Relaxed surfaces of Sr4Ir6O19 (I23)

Miller indices refer to the conventional cell with roughly a = 9.4 Å. A slab's termination, or an adsorbate's site, needn't be the most stable one. Unless it was free, the lattice is the bulk crystal's, which may come from another functional.

A (211) slab (36 Ir, 114 O and 24 Sr atoms), relaxed in r2SCAN with the first 68 atoms held:
174
Lattice="13.1146 0 0 0 16.062 0 0 0 27.8196" pbc="T T F"
Ir 1.058 3.541 11.813
Ir 3.279 6.218 11.752
Ir 1.058 11.572 11.813
Ir 3.279 14.249 11.752
O 2.202 7.754 12.148
O 2.202 15.785 12.148
O 10.698 2.913 12.213
O 10.698 10.944 12.213
O 11.227 0.236 12.329
O 11.227 8.267 12.329
Sr 6.557 0.287 12.424
O 6.557 2.677 12.424
Sr 6.557 8.318 12.424
O 6.557 10.708 12.424
O 1.939 5.077 12.548
O 1.939 13.108 12.548
O 2.417 2.4 12.576
O 2.417 10.431 12.576
O 10.862 5.59 12.729
O 10.862 13.621 12.729
Ir 12.057 1.813 13.035
Ir 12.057 9.844 13.035
Ir 9.836 7.167 13.095
Ir 9.836 15.198 13.095
O 4.355 6.078 13.333
O 4.355 14.109 13.333
O 0 3.429 13.488
O 0 11.46 13.488
Sr 4.606 3.474 13.55
Sr 8.509 3.474 13.55
Sr 4.606 11.505 13.55
Sr 8.509 11.505 13.55
Ir 2.221 0.864 13.706
Ir 2.221 8.895 13.706
O 0.314 0.724 13.848
O 4.2 0.752 13.785
O 8.914 0.752 13.785
O 0.314 8.755 13.848
O 4.2 8.783 13.785
O 8.914 8.783 13.785
O 8.445 6.078 13.876
O 8.445 14.109 13.876
Sr 0 6.151 13.956
Sr 0 14.182 13.956
O 11.176 1.994 14.728
O 11.176 10.025 14.728
O 2.357 7.279 14.849
O 6.243 7.348 14.843
O 10.757 7.279 14.849
O 2.357 15.31 14.849
O 10.757 15.31 14.849
O 6.243 15.379 14.843
Ir 4.336 7.167 14.928
Ir 4.336 15.198 14.928
O 6.557 4.602 15.146
O 6.557 12.633 15.146
O 2.252 1.994 15.272
O 2.252 10.025 15.272
Ir 9.836 0.864 15.538
Ir 9.836 8.895 15.538
Ir 7.615 6.218 15.599
Ir 7.615 14.249 15.599
O 8.759 2.4 15.934
O 8.759 10.431 15.934
O 4.14 5.59 15.999
O 4.14 13.621 15.999
O 4.669 2.913 16.115
O 4.669 10.944 16.115
O 2.32 4.79 7.783
O 2.32 12.821 7.783
O 4.642 7.81 8.012
O 4.64 15.842 8.014
O 9.376 7.555 8.52
O 9.377 15.585 8.52
O 4.933 5.306 8.77
O 4.932 13.338 8.769
Sr 0.175 5.761 8.962
O 0.266 8.025 8.994
Sr 0.175 13.792 8.963
O 0.267 16.056 8.994
O 4.179 2.843 9.121
O 4.178 10.874 9.121
Ir 3.301 4.438 9.187
Ir 3.301 12.469 9.187
Ir 5.56 7.177 9.339
Ir 5.56 15.209 9.339
O 7.109 6.142 9.388
O 7.108 14.173 9.388
O 11.208 3.478 9.575
O 11.208 11.509 9.575
Sr 2.218 0.872 9.837
Sr 11.443 0.872 9.801
Ir 9.003 6.419 9.824
Sr 2.218 8.903 9.838
Sr 11.443 8.903 9.801
Ir 9.003 14.45 9.824
O 6.49 0.691 9.916
O 6.49 8.722 9.916
O 2.495 6.121 9.995
O 2.494 14.152 9.995
Sr 6.417 3.326 10.124
O 1.864 3.414 10.067
O 10.966 6.206 10.091
O 1.865 11.444 10.067
Sr 6.416 11.356 10.124
O 10.966 14.237 10.091
O 8.954 4.646 10.736
O 8.954 12.677 10.736
O 4.645 7.433 10.957
O 4.645 15.464 10.957
Ir 10.953 4.493 11.07
O 4.147 4.622 11.089
Ir 10.953 12.524 11.07
O 4.147 12.653 11.089
O 12.863 4.803 11.23
O 12.863 12.834 11.23
O 0.002 1.95 11.375
O 0.002 9.981 11.375
O 8.728 7.283 11.489
O 8.727 15.314 11.489
Sr 0.062 2.884 16.002
Sr 0.062 10.915 16.002
O 13.018 5.245 16.175
O 13.018 13.276 16.175
O 8.53 7.744 16.356
O 8.53 15.775 16.356
O 4.342 0.238 16.514
O 8.959 5.113 16.511
O 4.342 8.269 16.514
O 8.959 13.144 16.511
Ir 5.488 4.532 16.825
Ir 5.488 12.563 16.825
Ir 3.292 1.851 16.93
Ir 3.292 9.882 16.93
Sr 1.919 6.109 17.137
Sr 1.919 14.14 17.137
O 10.907 0.822 17.224
O 6.539 6.156 17.244
Sr 11.13 6.251 17.231
O 10.907 8.853 17.224
O 6.539 14.187 17.244
Sr 11.13 14.282 17.231
Sr 6.537 0.792 17.462
O 2.226 3.513 17.51
Ir 8.698 3.483 17.542
Sr 6.537 8.823 17.462
O 2.226 11.544 17.51
Ir 8.698 11.514 17.542
O 6.812 3.332 17.573
O 6.812 11.363 17.573
O 2.048 0.51 17.694
O 2.048 8.541 17.695
O 4.525 4.544 18.484
O 13.053 7.301 18.506
O 4.525 12.576 18.484
O 13.054 15.332 18.506
O 8.67 1.853 18.636
Ir 10.572 2.108 18.6
O 8.67 9.884 18.636
Ir 10.572 10.139 18.6
O 4.344 1.798 18.652
O 4.344 9.829 18.652
Ir 0.694 0.872 18.938
O 10.015 4 18.855
Ir 0.694 8.903 18.938
O 10.016 12.031 18.854
Ir 3.243 3.282 19.165
Ir 3.243 11.313 19.165
O 12.22 1.833 19.346
O 12.22 9.863 19.347
O 1.723 2.202 19.685
O 1.723 10.233 19.686
O 3.233 4.089 20.688
O 3.233 12.12 20.688

A (100) slab (24 Ir, 76 O and 16 Sr atoms), relaxed in r2SCAN:
116
Lattice="9.2734 0 0 0 9.2734 0 0 0 34.7216" pbc="T T F"
O 0.034 3.114 7.8
O 9.239 6.159 7.8
Ir 0 4.637 8.722
O 1.923 4.587 8.856
O 7.351 4.686 8.856
O 4.637 4.637 9.084
Sr 1.328 1.562 9.33
Sr 7.945 7.712 9.33
O 3.343 0.035 10.286
O 6.164 2.669 10.328
Ir 6.134 4.599 10.301
Ir 3.139 4.674 10.301
O 3.109 6.605 10.328
O 5.93 9.238 10.286
O 3.18 2.721 10.392
O 0.012 3.387 10.37
O 9.261 5.886 10.37
O 6.093 6.552 10.392
O 0 0 10.473
Ir 4.672 1.499 10.511
Ir 4.602 7.775 10.511
O 4.637 4.637 11.607
O 7.344 4.571 11.826
O 1.929 4.703 11.826
Sr 7.882 1.428 11.901
Ir 0 4.637 11.856
Sr 1.391 7.846 11.901
O 4.697 1.537 12.387
O 4.576 7.736 12.387
O 0.061 3.144 13.098
O 9.212 6.13 13.098
O 2.718 0.042 13.546
O 6.556 9.231 13.546
Ir 4.637 0 13.579
Sr 3.205 3.312 13.648
Sr 6.068 5.961 13.648
O 0 0 13.719
Ir 1.483 0.007 15.047
O 7.795 1.918 14.976
Ir 0 3.155 15.033
O 1.324 4.64 15.031
O 4.637 4.637 15.011
O 7.949 4.634 15.031
Ir 0 6.118 15.033
O 1.479 7.355 14.976
Ir 7.79 9.267 15.047
O 4.641 1.309 15.061
O 1.474 1.922 15.055
O 7.799 7.351 15.055
O 4.633 7.964 15.061
O 0 0 16.372
Sr 6.006 3.251 16.413
Sr 3.268 6.022 16.413
Ir 4.637 0 16.548
O 6.553 0.024 16.53
O 2.72 9.249 16.53
O 9.243 3.129 16.955
O 0.03 6.144 16.955
O 4.606 1.508 17.767
O 4.667 7.766 17.767
Ir 0 4.637 18.174
O 1.916 4.612 18.191
O 7.357 4.661 18.191
Sr 1.369 1.385 18.309
Sr 7.904 7.888 18.309
O 4.637 4.637 18.35
O 0 0 19.711
O 3.313 0.003 19.691
Ir 4.636 1.482 19.689
O 3.158 2.719 19.746
O 6.111 2.714 19.667
O 0.004 3.328 19.661
Ir 3.153 4.643 19.674
Ir 6.12 4.63 19.674
O 9.269 5.946 19.661
O 3.162 6.559 19.667
O 6.115 6.555 19.746
Ir 4.637 7.792 19.689
O 5.961 9.27 19.691
O 4.637 4.637 21.003
Sr 7.842 1.325 21.074
Ir 0 4.637 21.143
Sr 1.432 7.949 21.074
O 7.354 4.594 21.175
O 1.919 4.679 21.175
O 4.698 1.493 21.624
O 4.575 7.78 21.624
O 0.061 3.099 22.335
O 9.213 6.174 22.335
Sr 3.246 3.209 22.821
Sr 6.028 6.065 22.821
Ir 4.637 0 22.866
O 2.708 0.066 22.896
O 6.566 9.207 22.896
O 0 0 23.115
Ir 0.035 3.138 24.211
O 4.637 4.637 24.248
Ir 9.238 6.135 24.211
O 7.817 1.915 24.329
O 1.457 7.358 24.329
Ir 1.498 0.038 24.421
O 4.649 1.25 24.351
O 1.527 1.968 24.393
O 7.98 4.602 24.436
O 1.294 4.672 24.436
O 7.746 7.305 24.393
O 4.625 8.024 24.351
Ir 7.776 9.236 24.421
Sr 5.965 3.075 25.392
Sr 3.308 6.198 25.392
O 0 0 25.638
O 6.559 0.049 25.865
O 2.714 9.224 25.865
Ir 4.637 0 25.999
O 4.671 1.523 26.921
O 4.602 7.751 26.921

A (110) slab (24 Ir, 76 O and 16 Sr atoms), relaxed in r2SCAN with the first 44 atoms held:
116
Lattice="9.2734 0 0 0 13.1146 0 0 0 28.5651" pbc="T T F"
O 4.601 2.417 12.055
O 9.238 8.974 12.055
O 0 0 12.369
O 3.333 0 12.369
O 5.94 0 12.369
Sr 1.38 1.951 12.369
Sr 6.016 4.606 12.369
O 1.303 6.557 12.369
O 4.637 6.557 12.369
O 7.97 6.557 12.369
Sr 6.016 8.509 12.369
Sr 1.38 11.163 12.369
O 9.238 4.14 12.683
O 4.601 10.698 12.683
Ir 4.637 1.058 13.427
Ir 0 7.615 13.427
Sr 7.894 0 14.321
O 3.15 1.888 14.308
O 6.124 1.939 14.257
Sr 3.257 6.557 14.321
O 7.786 8.445 14.308
O 1.487 8.496 14.257
Ir 0 4.336 14.59
O 1.931 4.305 14.571
O 7.342 4.355 14.622
O 2.706 10.913 14.622
Ir 4.637 10.894 14.59
O 6.568 10.862 14.571
O 0 2.357 14.726
O 4.637 4.2 14.726
O 4.637 8.914 14.726
O 0 10.757 14.726
O 0.036 6.243 14.786
O 4.672 12.801 14.786
Ir 3.141 3.279 15.648
Ir 6.133 3.279 15.648
Ir 1.496 9.836 15.648
Ir 7.777 9.836 15.648
O 0.036 0.314 16.51
O 4.672 6.871 16.51
O 4.637 2.357 16.569
O 0 4.2 16.569
O 0 8.914 16.569
O 4.637 10.757 16.569
O 1.551 2.085 7.575
O 6.187 8.643 7.574
O 6.517 4.287 7.972
O 2.768 4.414 8.009
O 1.884 10.846 7.972
O 7.404 10.974 8.012
O 9.188 4.196 8.128
O 4.554 10.752 8.131
O 4.543 2.441 8.218
Ir 4.613 4.504 8.219
O 9.179 9.003 8.218
Ir 9.251 11.06 8.218
Sr 2.745 0.121 8.342
Sr 7.38 6.677 8.342
O 4.831 6.319 8.417
O 0.194 12.875 8.416
Ir 1.489 3.265 8.936
Ir 6.127 9.822 8.937
Ir 7.769 3.388 9.14
Ir 3.133 9.944 9.14
O 9.252 2.362 9.89
O 4.616 8.917 9.891
O 4.672 0.309 9.96
O 0.033 6.867 9.96
O 2.665 2.127 10.072
Ir 4.642 2.219 10.125
O 6.591 2.197 10.111
O 4.637 4.18 10.107
O 7.303 8.684 10.073
Ir 0.005 8.777 10.126
O 1.954 8.754 10.109
O 0.003 10.739 10.106
O 1.474 4.583 10.41
O 7.684 4.777 10.418
O 6.112 11.139 10.412
O 3.049 11.332 10.419
Sr 3.212 6.553 10.463
Sr 7.846 13.11 10.464
Ir 0.016 5.495 11.315
Ir 4.653 12.052 11.316
O 7.358 2.211 16.652
Ir 9.262 2.235 16.698
O 2.721 8.768 16.652
Ir 4.626 8.793 16.698
O 1.914 2.308 16.778
O 6.55 8.866 16.778
O 3.12 4.793 16.853
O 7.757 11.351 16.853
Sr 7.916 6.552 17.001
Sr 3.279 13.109 17.001
O 6.125 4.574 17.079
O 1.488 11.131 17.079
Ir 4.622 5.46 17.918
Ir 9.259 12.017 17.918
O 4.934 0.051 18.615
Sr 1.478 4.681 18.646
O 0.298 6.608 18.615
Sr 6.115 11.238 18.646
Sr 5.993 2.038 18.725
O 9.114 2.633 18.716
Sr 1.356 8.596 18.725
O 4.477 9.19 18.717
O 8.13 0.202 18.934
O 3.494 6.759 18.934
O 5.978 6.443 18.982
O 1.342 13 18.982
O 4.365 4.128 19.144
O 9.002 10.685 19.144
Ir 0.321 1.205 19.847
Ir 4.958 7.762 19.847
O 0.575 1.565 21.484
O 5.212 8.122 21.484

A (201) slab (36 Ir, 114 O and 24 Sr atoms), relaxed in r2SCAN:
174
Lattice="9.2734 0 0 0 20.7359 0 0 0 28.9822" pbc="T T F"
O 9.009 15.942 7.135
O 0.076 9.871 8.134
O 1.955 11.721 8.587
O 7.425 11.69 8.629
O 4.656 11.53 8.749
Ir 0.044 11.722 8.701
Ir 9.206 15.279 8.693
Sr 1.407 19.146 9.017
O 1.418 4.905 9.119
O 7.648 5.055 9.101
O 0.123 7.224 9.109
Ir 3.17 10.449 9.399
Ir 6.179 10.461 9.371
O 3.203 0.026 9.466
O 0.193 13.515 9.513
O 1.6 15.698 9.475
O 5.881 20.686 9.534
O 0.18 0.103 9.698
Sr 3.079 13.729 9.711
Sr 2.972 6.811 9.772
O 7.336 9.004 9.809
O 4.659 9.211 9.779
O 7.701 15.4 9.777
O 4.351 2.426 9.892
Ir 9.16 5.455 9.913
O 1.953 9.046 9.934
Ir 9.263 8.966 9.854
Sr 1.498 1.946 10.198
O 9.265 10.878 10.434
O 4.679 16.026 10.357
Ir 4.585 0.721 10.486
O 0.043 17.66 10.602
O 2.843 17.885 10.575
O 6.571 17.878 10.581
O 9.139 3.763 10.907
Sr 5.973 4.198 10.934
Ir 4.729 18 10.881
O 3.117 11.445 11.031
O 6.228 11.213 11.109
Sr 7.811 20.265 11.217
Ir 1.559 16.579 11.311
O 4.558 6.138 11.356
O 1.183 6.17 11.36
O 7.968 6.201 11.382
O 4.842 13.532 11.354
Ir 7.809 16.6 11.366
Sr 7.882 13.174 11.64
O 4.705 19.742 11.645
O 6.05 1.368 11.705
O 9.205 8.568 11.752
O 3.144 1.041 11.86
O 0.054 15.465 11.937
Sr 5.996 8.003 11.951
O 2.73 15.13 11.976
Ir 4.696 15.296 12.137
Ir 4.7 11.784 12.177
O 9.233 1.518 12.344
O 6.627 15.335 12.273
O 4.576 17.202 12.623
O 1.912 3.362 12.72
Ir 9.225 6.879 12.677
Ir 9.253 3.422 12.811
Sr 1.378 10.547 12.833
O 4.597 3.285 12.93
O 7.324 3.474 12.921
O 4.567 10.026 12.915
O 1.587 17.503 12.981
O 7.8 17.609 12.987
Sr 3.187 5.55 13.324
O 0.035 19.769 13.346
O 0.067 12.454 13.399
Ir 3.155 2.055 13.493
Ir 6.087 2.078 13.497
O 6.011 12.414 13.524
O 3.408 12.467 13.502
O 0.047 5.187 13.583
O 1.473 7.496 13.735
Sr 3.288 19.373 13.748
O 7.707 7.386 13.795
O 4.639 14.812 14.028
O 7.335 0.736 14.102
Sr 1.496 14.271 14.065
Ir 0.068 18.024 14.105
O 1.902 0.776 14.218
Ir 9.261 0.775 14.165
O 4.635 0.893 14.157
O 4.632 7.677 14.313
O 9.271 2.696 14.661
O 9.269 9.479 14.817
Ir 4.622 9.597 14.809
O 6.537 9.596 14.756
O 2.696 9.637 14.871
Ir 4.705 13.084 14.87
O 0.004 16.296 14.947
Sr 6.134 16.835 14.909
O 6.112 2.879 15.237
O 3.073 2.983 15.181
Sr 7.924 11.734 15.228
O 4.681 5.185 15.391
Ir 1.448 8.295 15.476
Ir 7.79 8.318 15.482
O 8.046 18.642 15.474
O 1.375 18.693 15.45
Sr 7.825 4.824 15.65
O 4.67 11.339 15.629
O 4.706 18.653 15.576
O 9.233 7.087 16.044
O 3.164 13.5 15.989
O 6.224 13.605 15.993
O 9.206 0.346 16.059
O 2.685 6.898 16.05
Sr 6.019 20.559 16.14
Ir 4.615 6.95 16.162
Ir 4.591 3.493 16.297
O 6.546 7.011 16.255
O 9.215 13.906 16.352
O 4.594 8.854 16.63
O 1.991 15.775 16.704
Ir 0.06 15.812 16.838
Ir 0.067 19.324 16.798
Sr 1.359 2.372 17.025
O 4.692 15.643 17.037
O 7.368 15.977 16.998
O 7.78 9.332 17.114
O 4.58 1.805 17.223
O 1.413 9.003 17.269
O 0.071 11.366 17.33
Sr 3.249 17.933 17.336
O 3.333 4.168 17.592
O 5.821 4.207 17.614
O 9.196 4.236 17.619
Ir 3.173 14.509 17.609
O 0.205 17.576 17.621
Ir 6.197 14.529 17.664
Sr 3.174 10.842 17.758
O 7.758 19.666 17.945
O 1.596 19.894 17.864
Sr 1.337 6.177 18.04
O 4.498 6.61 18.067
Ir 0.094 13.108 18.094
O 1.936 13.232 18.395
O 7.48 13.222 18.398
O 4.681 13.448 18.373
Ir 9.221 9.651 18.488
O 4.638 20.231 18.541
O 0.042 15.082 18.618
Sr 6.135 8.424 18.777
O 6.597 1.329 19.047
Ir 4.634 1.407 19.121
Ir 4.523 4.919 19.061
O 8.986 7.945 19.082
O 0.03 1.162 19.194
O 2.706 1.369 19.162
Sr 7.608 3.568 19.204
O 3.068 15.712 19.197
O 4.817 10.269 19.275
Sr 7.713 17.38 19.262
O 1.245 10.419 19.441
O 7.839 10.346 19.508
O 6.238 15.407 19.5
O 4.842 17.593 19.461
Ir 1.55 20.648 19.602
Ir 7.814 20.661 19.577
O 4.764 3.15 19.866
O 3.01 5.315 19.874
O 6.053 5.473 19.855
Sr 6.044 11.961 19.956
O 0.027 19.581 20.225
Ir 4.572 15.831 20.282
O 2.795 19.416 20.34
Ir 4.687 19.387 20.273
O 6.599 19.391 20.391
O 4.715 0.502 20.84
O 4.371 15.172 21.842

A (211) slab (36 Ir, 114 O and 24 Sr atoms), relaxed in r2SCAN with the first 68 atoms held:
174
Lattice="13.1146 0 0 0 16.062 0 0 0 26.9571" pbc="T T F"
O 4.619 7.348 11.486
O 4.619 15.379 11.486
O 4.2 4.602 11.607
O 8.914 4.602 11.607
O 12.801 4.671 11.601
O 4.2 12.633 11.607
O 8.914 12.633 11.607
O 12.801 12.702 11.601
Ir 10.894 4.49 11.685
Ir 10.894 12.521 11.685
O 0 1.925 11.903
O 0 9.956 11.903
O 8.81 7.348 12.03
O 8.81 15.379 12.03
Ir 3.279 6.218 12.296
Ir 3.279 14.249 12.296
Ir 1.058 3.541 12.357
Ir 1.058 11.572 12.357
O 2.202 7.754 12.691
O 2.202 15.785 12.691
O 10.698 2.913 12.757
O 10.698 10.944 12.757
O 11.227 0.236 12.873
O 11.227 8.267 12.873
Sr 6.557 0.287 12.968
O 6.557 2.677 12.968
Sr 6.557 8.318 12.968
O 6.557 10.708 12.968
O 2.417 2.4 13.12
O 1.939 5.077 13.092
O 2.417 10.431 13.12
O 1.939 13.108 13.092
O 10.862 5.59 13.273
O 10.862 13.621 13.273
Ir 12.057 1.813 13.578
Ir 9.836 7.167 13.639
Ir 12.057 9.844 13.578
Ir 9.836 15.198 13.639
O 4.355 6.078 13.876
O 4.355 14.109 13.876
O 0 3.429 14.032
O 0 11.46 14.032
Sr 4.606 3.474 14.094
Sr 8.509 3.474 14.094
Sr 4.606 11.505 14.094
Sr 8.509 11.505 14.094
Ir 2.221 0.864 14.25
Ir 2.221 8.895 14.25
O 4.2 0.752 14.328
O 8.914 0.752 14.328
O 4.2 8.783 14.328
O 8.914 8.783 14.328
O 0.314 0.724 14.392
O 8.445 6.078 14.42
O 0.314 8.755 14.392
O 8.445 14.109 14.42
Sr 0 6.151 14.5
Sr 0 14.182 14.5
O 11.176 1.994 15.272
O 11.176 10.025 15.272
O 2.357 7.279 15.393
O 6.243 7.348 15.387
O 10.757 7.279 15.393
O 2.357 15.31 15.393
O 10.757 15.31 15.393
O 6.243 15.379 15.387
Ir 4.336 7.167 15.471
Ir 4.336 15.198 15.471
O 10.773 4.029 7.281
O 10.773 12.059 7.281
O 6.61 7.434 8.19
O 6.61 15.465 8.19
O 2.285 4.765 8.332
O 2.285 12.796 8.332
Ir 9.792 3.697 8.642
Ir 9.792 11.728 8.642
Ir 7.717 0.777 8.816
Ir 7.717 8.808 8.816
O 8.517 5.018 8.948
O 3.955 7.965 8.91
O 8.517 13.049 8.948
O 3.955 15.996 8.91
O 4.879 5.414 9.181
O 9.132 7.749 9.234
O 4.879 13.445 9.181
O 9.132 15.78 9.234
O 8.474 2.449 9.319
O 8.474 10.48 9.319
Sr 0.145 5.694 9.353
Sr 0.145 13.725 9.353
O 4.262 2.939 9.642
O 0.149 7.924 9.558
O 4.262 10.97 9.642
O 0.149 15.955 9.558
Ir 3.295 4.44 9.736
Ir 5.376 7.199 9.698
Ir 3.295 12.471 9.735
Ir 5.376 15.23 9.698
O 6.269 1.006 9.995
O 6.269 9.037 9.995
O 10.935 3.258 10.07
O 10.935 11.289 10.07
Sr 11.352 0.703 10.441
Sr 2.106 0.832 10.379
O 10.793 6.025 10.443
Sr 11.352 8.734 10.441
Sr 2.106 8.863 10.379
O 10.793 14.056 10.443
Ir 8.815 6.234 10.469
Ir 8.815 14.265 10.469
O 1.885 3.378 10.61
O 2.44 6.056 10.572
O 1.885 11.409 10.61
O 2.44 14.087 10.572
Sr 6.479 3.699 10.734
O 6.87 6.323 10.674
Sr 6.479 11.731 10.734
O 6.87 14.354 10.674
O 2.357 2.094 15.735
O 6.554 4.611 15.654
O 2.357 10.125 15.735
O 6.554 12.642 15.654
Ir 9.826 0.872 16.076
Ir 7.598 6.205 16.142
Ir 9.826 8.903 16.076
Ir 7.598 14.236 16.142
O 8.647 2.405 16.454
O 4.144 5.495 16.549
O 8.647 10.436 16.454
O 4.144 13.526 16.549
O 4.785 2.751 16.583
Sr 0.238 2.969 16.634
O 4.785 10.782 16.583
Sr 0.238 11 16.634
O 13.074 5.42 16.804
O 13.074 13.451 16.804
O 8.927 5.059 16.918
O 8.516 7.735 16.892
O 8.927 13.09 16.918
O 8.516 15.766 16.892
O 4.189 0.151 17.11
O 4.189 8.182 17.11
Ir 5.561 4.41 17.285
Ir 5.561 12.441 17.285
Ir 3.205 1.877 17.574
Sr 2.05 6.236 17.631
Ir 3.205 9.908 17.574
Sr 2.05 14.268 17.631
Sr 6.428 0.914 17.741
Sr 10.983 6.214 17.667
Sr 6.428 8.945 17.741
Sr 10.983 14.245 17.667
O 10.812 0.729 17.825
O 6.511 6.099 17.773
O 10.812 8.76 17.825
O 6.511 14.13 17.773
O 2.426 3.535 17.891
O 2.425 11.566 17.891
O 1.756 0.862 17.999
O 1.756 8.893 17.999
Ir 8.779 3.503 18.077
Ir 8.779 11.534 18.077
O 6.859 3.335 18.243
O 6.859 11.366 18.243
Ir 10.827 2.32 18.867
Ir 10.827 10.351 18.867
O 4.294 1.885 18.991
O 4.294 9.916 18.991
O 12.504 2.635 19.142
O 12.504 10.666 19.142
O 10.126 4.258 19.181
O 10.126 12.289 19.181
O 8.985 2.023 19.337
O 8.985 10.054 19.337

A (110) slab (24 Ir, 76 O and 16 Sr atoms, net moment 1.1 μB), relaxed in r2SCAN with the first 44 atoms held:
116
Lattice="9.2734 0 0 0 13.1146 0 0 0 28.5146" pbc="T T F"
O 4.601 2.417 11.992
O 9.238 8.974 11.992
O 0 0 12.306
O 3.333 0 12.306
O 5.94 0 12.306
Sr 1.38 1.951 12.306
Sr 6.016 4.606 12.306
O 1.303 6.557 12.306
O 4.637 6.557 12.306
O 7.97 6.557 12.306
Sr 6.016 8.509 12.306
Sr 1.38 11.163 12.306
O 9.238 4.14 12.62
O 4.601 10.698 12.62
Ir 4.637 1.058 13.364
Ir 0 7.615 13.364
O 3.15 1.888 14.244
O 6.124 1.939 14.194
O 7.786 8.445 14.244
O 1.487 8.496 14.194
Sr 7.894 0 14.257
Sr 3.257 6.557 14.257
Ir 0 4.336 14.527
O 1.931 4.305 14.508
Ir 4.637 10.894 14.527
O 6.568 10.862 14.508
O 7.342 4.355 14.558
O 2.706 10.913 14.558
O 0 2.357 14.663
O 4.637 4.2 14.663
O 0.036 6.243 14.723
O 4.637 8.914 14.663
O 0 10.757 14.663
O 4.672 12.801 14.723
Ir 3.141 3.279 15.585
Ir 6.133 3.279 15.585
Ir 1.496 9.836 15.585
Ir 7.777 9.836 15.585
O 0.036 0.314 16.446
O 4.672 6.871 16.446
O 4.637 2.357 16.506
O 0 4.2 16.506
O 0 8.914 16.506
O 4.637 10.757 16.506
O 7.234 10.597 7.831
O 6.588 4.282 7.894
O 1.763 10.642 7.869
O 9.023 12.627 7.932
O 2.807 4.378 8.021
Ir 9.144 10.852 8.002
O 0.031 4.087 8.088
Ir 4.687 4.518 8.136
O 9.08 8.777 8.081
O 4.533 10.587 8.075
O 4.668 2.525 8.178
O 4.939 6.362 8.324
Sr 7.466 6.589 8.335
Ir 6.024 9.868 9.049
Ir 7.809 3.329 9.067
Ir 1.557 3.375 9.075
Ir 3.012 9.946 9.073
O 4.708 0.297 9.92
O 0.044 2.339 9.869
O 0.037 6.837 9.899
O 4.514 8.952 9.945
O 9.106 10.747 9.944
O 2.706 2.185 10.044
Ir 4.643 2.172 10.047
O 4.653 4.161 10.026
O 7.207 8.594 10.015
Ir 9.191 8.764 10.032
O 6.611 2.181 10.059
O 1.854 8.773 10.062
O 7.713 4.756 10.317
Sr 7.883 0.004 10.395
Sr 3.275 6.629 10.381
O 3.075 11.252 10.414
O 1.567 4.663 10.455
O 6.156 11.127 10.453
Ir 4.629 12.064 11.248
Ir 0.009 5.503 11.275
O 7.346 2.221 16.644
O 2.732 8.794 16.611
Ir 4.644 8.771 16.64
Sr 3.132 0.045 16.726
Ir 9.267 2.221 16.657
O 1.914 2.314 16.703
O 6.554 8.845 16.689
O 3.117 4.816 16.773
Sr 7.828 6.499 16.925
O 7.817 11.216 16.94
O 1.55 11.209 16.976
O 6.097 4.59 17.053
Ir 4.578 5.531 17.913
Ir 0.03 12.081 17.859
Sr 6.022 11.231 18.523
O 9.203 2.474 18.619
Sr 1.436 4.65 18.56
O 0.164 6.516 18.558
O 4.621 9.09 18.573
Sr 5.779 1.992 18.741
Sr 1.272 8.478 18.7
O 7.963 0.052 18.806
O 1.246 0.216 18.753
O 5.737 6.598 18.935
O 3.321 6.702 18.867
O 4.414 12.943 18.892
O 4.295 4.112 19.029
O 0.28 10.884 19.273
Ir 9.11 1.158 20.019
Ir 4.5 7.853 20.038
Sr 2.542 12.065 20.166
O 3.019 8.714 20.614
O 7.587 1.742 20.718
O 1.094 0.84 21.207
O 5.766 7.908 21.192
